Relaxed surfaces of Ni7B3 (P63mc)

Miller indices refer to the conventional cell with roughly a = 6.9 Å, c = 4.3 Å. A slab's termination, or an adsorbate's site, needn't be the most stable one. Unless it was free, the lattice is the bulk crystal's, which may come from another functional.

A (10-10) slab (12 B and 28 Ni atoms), relaxed in RPBE:
40
Lattice="4.4129 0 0 0 7.0343 0 0 0 25.0945" pbc="T T F"
Ni 1.407 3.517 7.082
Ni 0.013 1.343 7.336
Ni 0.013 5.691 7.336
B 2.507 1.936 7.551
B 2.507 5.098 7.551
Ni 2.245 0 8.026
Ni 3.564 3.517 8.331
B 0.322 0 8.739
Ni 1.403 2.227 9.248
Ni 1.403 4.808 9.248
Ni 3.6 1.334 9.809
Ni 3.6 5.7 9.809
B 2.65 3.517 10.193
Ni 1.346 0 10.507
Ni 0.037 3.517 11.043
B 0.391 1.522 11.419
B 0.391 5.513 11.419
Ni 2.234 2.225 11.785
Ni 2.234 4.809 11.785
Ni 3.594 0 12.023
Ni 1.387 0 13.071
Ni 0.028 2.225 13.309
Ni 0.028 4.809 13.309
B 2.597 1.522 13.676
B 2.597 5.513 13.676
Ni 2.244 3.517 14.052
Ni 3.553 0 14.587
B 0.443 3.517 14.902
Ni 1.393 1.334 15.285
Ni 1.393 5.7 15.285
Ni 3.61 2.227 15.847
Ni 3.61 4.808 15.847
B 2.529 0 16.355
Ni 1.357 3.517 16.763
Ni 0.039 0 17.069
B 0.3 1.936 17.543
B 0.3 5.098 17.543
Ni 2.22 1.343 17.759
Ni 2.22 5.691 17.759
Ni 3.614 3.517 18.012

A (10-10) slab with C added as an adsorbate (24 B, 1 C and 56 Ni atoms), relaxed in RPBE with the first 54 atoms held:
81
Lattice="4.4129 7.0343 0 -4.4129 7.0343 0 0 0 25.0945" pbc="T T F"
Ni 1.407 3.517 5.832
Ni 1.407 10.552 5.832
Ni 0.013 1.343 6.086
Ni 0.013 5.691 6.086
Ni 0.013 8.377 6.086
Ni 0.013 12.726 6.086
B -1.906 5.098 6.301
B 2.507 5.098 6.301
B -1.906 8.97 6.301
B 2.507 8.97 6.301
Ni -2.168 7.034 6.776
Ni 2.245 7.034 6.776
Ni -0.849 3.517 7.081
Ni -0.849 10.552 7.081
B -4.091 7.034 7.489
B 0.322 7.034 7.489
Ni -3.01 4.808 7.998
Ni 1.403 4.808 7.998
Ni -3.01 9.261 7.998
Ni 1.403 9.261 7.998
Ni -0.813 1.334 8.559
Ni -0.813 5.7 8.559
Ni -0.813 8.369 8.559
Ni -0.813 12.734 8.559
B -1.763 3.517 8.943
B -1.763 10.552 8.943
Ni -3.067 7.034 9.257
Ni 1.346 7.034 9.257
Ni 0.037 3.517 9.793
Ni 0.037 10.552 9.793
B 0.391 1.522 10.169
B 0.391 5.513 10.169
B 0.391 8.556 10.169
B 0.391 12.547 10.169
Ni -2.179 4.809 10.535
Ni 2.234 4.809 10.535
Ni -2.179 9.259 10.535
Ni 2.234 9.259 10.535
Ni -0.819 7.034 10.773
Ni 3.594 7.034 10.773
Ni -3.025 7.034 11.821
Ni 1.387 7.034 11.821
Ni 0.028 2.225 12.059
Ni 0.028 4.809 12.059
Ni 0.028 9.259 12.059
Ni 0.028 11.844 12.059
B -1.816 5.513 12.426
B 2.597 5.513 12.426
B -1.816 8.556 12.426
B 2.597 8.556 12.426
Ni -2.169 3.517 12.802
Ni -2.169 10.552 12.802
Ni -0.86 7.034 13.337
Ni 3.553 7.034 13.337
B 0.459 3.488 13.655
B 0.437 10.595 13.665
Ni 1.406 5.704 14.02
Ni 1.382 8.385 14.012
Ni -3.015 5.695 14.065
Ni -3.026 8.365 14.055
Ni -0.795 4.765 14.54
Ni -0.814 2.187 14.616
Ni -0.806 9.3 14.586
Ni -0.806 11.865 14.687
B -1.891 7.05 15.087
B 2.503 7.062 15.086
Ni 1.324 3.566 15.527
Ni 1.385 10.504 15.504
Ni 0.063 7.053 15.753
Ni 0.011 14.045 15.964
B 0.4 1.929 16.238
B 0.12 5.085 16.336
B 0.229 8.956 16.302
Ni -1.898 5.732 16.541
Ni -2.127 8.372 16.516
Ni 2.122 8.364 16.524
B 0.703 12.069 16.457
Ni 1.998 5.823 16.605
Ni -0.82 3.399 16.767
Ni -0.867 10.52 16.817
C -0.689 12.402 16.88

A (10-10) slab with C added as an adsorbate (24 B, 1 C and 56 Ni atoms), relaxed in RPBE with the first 54 atoms held:
81
Lattice="4.4129 7.0343 0 -4.4129 7.0343 0 0 0 25.0945" pbc="T T F"
Ni 1.407 3.517 5.832
Ni 1.407 10.552 5.832
Ni 0.013 1.343 6.086
Ni 0.013 5.691 6.086
Ni 0.013 8.377 6.086
Ni 0.013 12.726 6.086
B -1.906 5.098 6.301
B 2.507 5.098 6.301
B -1.906 8.97 6.301
B 2.507 8.97 6.301
Ni -2.168 7.034 6.776
Ni 2.245 7.034 6.776
Ni -0.849 3.517 7.081
Ni -0.849 10.552 7.081
B -4.091 7.034 7.489
B 0.322 7.034 7.489
Ni -3.01 4.808 7.998
Ni 1.403 4.808 7.998
Ni -3.01 9.261 7.998
Ni 1.403 9.261 7.998
Ni -0.813 1.334 8.559
Ni -0.813 5.7 8.559
Ni -0.813 8.369 8.559
Ni -0.813 12.734 8.559
B -1.763 3.517 8.943
B -1.763 10.552 8.943
Ni -3.067 7.034 9.257
Ni 1.346 7.034 9.257
Ni 0.037 3.517 9.793
Ni 0.037 10.552 9.793
B 0.391 1.522 10.169
B 0.391 5.513 10.169
B 0.391 8.556 10.169
B 0.391 12.547 10.169
Ni -2.179 4.809 10.535
Ni 2.234 4.809 10.535
Ni -2.179 9.259 10.535
Ni 2.234 9.259 10.535
Ni -0.819 7.034 10.773
Ni 3.594 7.034 10.773
Ni -3.025 7.034 11.821
Ni 1.387 7.034 11.821
Ni 0.028 2.225 12.059
Ni 0.028 4.809 12.059
Ni 0.028 9.259 12.059
Ni 0.028 11.844 12.059
B -1.816 5.513 12.426
B 2.597 5.513 12.426
B -1.816 8.556 12.426
B 2.597 8.556 12.426
Ni -2.169 3.517 12.802
Ni -2.169 10.552 12.802
Ni -0.86 7.034 13.337
Ni 3.553 7.034 13.337
B 0.398 3.517 13.627
B 0.367 10.552 13.599
Ni 1.409 5.656 14.007
Ni -3.004 8.412 14.007
Ni -3.004 5.796 14.069
Ni 1.409 8.272 14.069
Ni -0.82 2.196 14.569
Ni -0.82 4.838 14.569
Ni -0.775 9.3 14.822
Ni -0.775 11.803 14.822
B 2.591 6.775 15.167
B -1.822 7.293 15.167
Ni 1.509 10.552 15.247
Ni 1 3.517 15.568
Ni -4.266 7.021 15.835
Ni 0.147 7.048 15.835
B 0.764 8.932 16.118
B 0.764 12.171 16.118
C -1.693 10.552 16.199
B -0.012 1.892 16.455
B -0.012 5.142 16.455
Ni 2.037 5.427 16.587
Ni -1.953 5.946 16.593
Ni 2.46 8.123 16.593
Ni -2.376 8.642 16.587
Ni -1.093 3.517 16.843
Ni -0.086 10.552 17.027

A (10-10) slab with O added as an adsorbate (24 B, 56 Ni and 1 O atoms), relaxed in RPBE with the first 54 atoms held:
81
Lattice="4.4129 7.0343 0 -4.4129 7.0343 0 0 0 25.0945" pbc="T T F"
Ni 1.407 3.517 5.832
Ni 1.407 10.552 5.832
Ni 0.013 1.343 6.086
Ni 0.013 5.691 6.086
Ni 0.013 8.377 6.086
Ni 0.013 12.726 6.086
B -1.906 5.098 6.301
B 2.507 5.098 6.301
B -1.906 8.97 6.301
B 2.507 8.97 6.301
Ni -2.168 7.034 6.776
Ni 2.245 7.034 6.776
Ni -0.849 3.517 7.081
Ni -0.849 10.552 7.081
B -4.091 7.034 7.489
B 0.322 7.034 7.489
Ni -3.01 4.808 7.998
Ni 1.403 4.808 7.998
Ni -3.01 9.261 7.998
Ni 1.403 9.261 7.998
Ni -0.813 1.334 8.559
Ni -0.813 5.7 8.559
Ni -0.813 8.369 8.559
Ni -0.813 12.734 8.559
B -1.763 3.517 8.943
B -1.763 10.552 8.943
Ni -3.067 7.034 9.257
Ni 1.346 7.034 9.257
Ni 0.037 3.517 9.793
Ni 0.037 10.552 9.793
B 0.391 1.522 10.169
B 0.391 5.513 10.169
B 0.391 8.556 10.169
B 0.391 12.547 10.169
Ni -2.179 4.809 10.535
Ni 2.234 4.809 10.535
Ni -2.179 9.259 10.535
Ni 2.234 9.259 10.535
Ni -0.819 7.034 10.773
Ni 3.594 7.034 10.773
Ni -3.025 7.034 11.821
Ni 1.387 7.034 11.821
Ni 0.028 2.225 12.059
Ni 0.028 4.809 12.059
Ni 0.028 9.259 12.059
Ni 0.028 11.844 12.059
B -1.816 5.513 12.426
B 2.597 5.513 12.426
B -1.816 8.556 12.426
B 2.597 8.556 12.426
Ni -2.169 3.517 12.802
Ni -2.169 10.552 12.802
Ni -0.86 7.034 13.337
Ni 3.553 7.034 13.337
B 0.448 10.547 13.646
B 0.437 3.483 13.681
Ni -3.019 5.687 14.012
Ni -3.027 8.395 14.014
Ni 1.406 8.392 14.039
Ni 1.394 5.707 14.062
Ni -0.809 4.801 14.608
Ni -0.814 9.268 14.578
Ni -0.809 11.84 14.568
Ni -0.797 2.213 14.688
B -1.902 7.031 15.079
B 2.544 7.119 15.119
Ni 1.315 10.558 15.507
Ni 1.308 3.474 15.567
Ni -4.317 7.05 15.753
Ni 0.042 7.055 15.802
B 0.362 5.128 16.238
B 0.225 8.976 16.318
B 0.244 12.157 16.288
Ni -2.257 5.713 16.487
Ni 2.272 5.713 16.481
Ni -2.136 8.374 16.49
Ni 2.152 8.389 16.617
B 0.294 1.871 16.711
Ni -0.891 3.727 16.839
Ni -0.842 10.573 16.756
O -0.592 2.036 17.73

A (10-10) slab with O added as an adsorbate (24 B, 56 Ni and 1 O atoms), relaxed in RPBE with the first 54 atoms held:
81
Lattice="4.4129 7.0343 0 -4.4129 7.0343 0 0 0 25.0945" pbc="T T F"
Ni 1.407 3.517 5.832
Ni 1.407 10.552 5.832
Ni 0.013 1.343 6.086
Ni 0.013 5.691 6.086
Ni 0.013 8.377 6.086
Ni 0.013 12.726 6.086
B -1.906 5.098 6.301
B 2.507 5.098 6.301
B -1.906 8.97 6.301
B 2.507 8.97 6.301
Ni -2.168 7.034 6.776
Ni 2.245 7.034 6.776
Ni -0.849 3.517 7.081
Ni -0.849 10.552 7.081
B -4.091 7.034 7.489
B 0.322 7.034 7.489
Ni -3.01 4.808 7.998
Ni 1.403 4.808 7.998
Ni -3.01 9.261 7.998
Ni 1.403 9.261 7.998
Ni -0.813 1.334 8.559
Ni -0.813 5.7 8.559
Ni -0.813 8.369 8.559
Ni -0.813 12.734 8.559
B -1.763 3.517 8.943
B -1.763 10.552 8.943
Ni -3.067 7.034 9.257
Ni 1.346 7.034 9.257
Ni 0.037 3.517 9.793
Ni 0.037 10.552 9.793
B 0.391 1.522 10.169
B 0.391 5.513 10.169
B 0.391 8.556 10.169
B 0.391 12.547 10.169
Ni -2.179 4.809 10.535
Ni 2.234 4.809 10.535
Ni -2.179 9.259 10.535
Ni 2.234 9.259 10.535
Ni -0.819 7.034 10.773
Ni 3.594 7.034 10.773
Ni -3.025 7.034 11.821
Ni 1.387 7.034 11.821
Ni 0.028 2.225 12.059
Ni 0.028 4.809 12.059
Ni 0.028 9.259 12.059
Ni 0.028 11.844 12.059
B -1.816 5.513 12.426
B 2.597 5.513 12.426
B -1.816 8.556 12.426
B 2.597 8.556 12.426
Ni -2.169 3.517 12.802
Ni -2.169 10.552 12.802
Ni -0.86 7.034 13.337
Ni 3.553 7.034 13.337
B 0.439 3.524 13.646
B 0.441 10.607 13.67
Ni -3.027 5.693 14.019
Ni 1.404 5.671 14.017
Ni -3.033 8.352 14.036
Ni 1.395 8.346 14.052
Ni -0.81 9.275 14.538
Ni -0.815 2.224 14.574
Ni -0.818 4.807 14.581
Ni -0.793 11.873 14.734
B 2.546 6.946 15.118
B -1.886 6.998 15.081
Ni 1.284 3.519 15.516
Ni 1.342 10.587 15.533
Ni 0.039 7.044 15.79
Ni -4.373 7.027 15.867
B 0.354 8.962 16.196
B 0.278 1.922 16.256
B 0.14 5.1 16.369
Ni 2.073 5.651 16.541
Ni 2.223 8.341 16.483
Ni -2.221 8.364 16.466
Ni -1.921 5.731 16.616
Ni -0.908 10.393 16.719
B 0.239 11.974 16.689
Ni -0.847 3.43 16.787
O 0.743 12.843 17.563

A (10-10) slab (24 B and 56 Ni atoms), relaxed in RPBE with the first 54 atoms held:
80
Lattice="4.4129 7.0343 0 -4.4129 7.0343 0 0 0 25.0945" pbc="T T F"
Ni 1.407 3.517 5.832
Ni 1.407 10.552 5.832
Ni 0.013 1.343 6.086
Ni 0.013 5.691 6.086
Ni 0.013 8.377 6.086
Ni 0.013 12.726 6.086
B -1.906 5.098 6.301
B 2.507 5.098 6.301
B -1.906 8.97 6.301
B 2.507 8.97 6.301
Ni -2.168 7.034 6.776
Ni 2.245 7.034 6.776
Ni -0.849 3.517 7.081
Ni -0.849 10.552 7.081
B -4.091 7.034 7.489
B 0.322 7.034 7.489
Ni -3.01 4.808 7.998
Ni 1.403 4.808 7.998
Ni -3.01 9.261 7.998
Ni 1.403 9.261 7.998
Ni -0.813 1.334 8.559
Ni -0.813 5.7 8.559
Ni -0.813 8.369 8.559
Ni -0.813 12.734 8.559
B -1.763 3.517 8.943
B -1.763 10.552 8.943
Ni -3.067 7.034 9.257
Ni 1.346 7.034 9.257
Ni 0.037 3.517 9.793
Ni 0.037 10.552 9.793
B 0.391 1.522 10.169
B 0.391 5.513 10.169
B 0.391 8.556 10.169
B 0.391 12.547 10.169
Ni -2.179 4.809 10.535
Ni 2.234 4.809 10.535
Ni -2.179 9.259 10.535
Ni 2.234 9.259 10.535
Ni -0.819 7.034 10.773
Ni 3.594 7.034 10.773
Ni -3.025 7.034 11.821
Ni 1.387 7.034 11.821
Ni 0.028 2.225 12.059
Ni 0.028 4.809 12.059
Ni 0.028 9.259 12.059
Ni 0.028 11.844 12.059
B -1.816 5.513 12.426
B 2.597 5.513 12.426
B -1.816 8.556 12.426
B 2.597 8.556 12.426
Ni -2.169 3.517 12.802
Ni -2.169 10.552 12.802
Ni -0.86 7.034 13.337
Ni 3.553 7.034 13.337
B 0.444 3.52 13.653
B 0.444 10.548 13.651
Ni -3.02 5.702 14.033
Ni 1.394 5.699 14.04
Ni -3.02 8.369 14.035
Ni 1.394 8.372 14.038
Ni -0.803 2.233 14.595
Ni -0.805 4.812 14.602
Ni -0.805 9.258 14.599
Ni -0.801 11.838 14.591
B -1.883 7.033 15.107
B 2.526 7.04 15.105
Ni 1.359 3.512 15.511
Ni 1.355 10.559 15.511
Ni -4.376 7.038 15.815
Ni 0.038 7.035 15.822
B 0.284 1.939 16.301
B 0.327 5.1 16.279
B 0.317 8.971 16.284
B 0.277 12.136 16.3
Ni -2.215 5.694 16.51
Ni 2.242 5.692 16.507
Ni -2.208 8.375 16.509
Ni 2.235 8.383 16.51
Ni -0.795 3.535 16.764
Ni -0.799 10.539 16.763
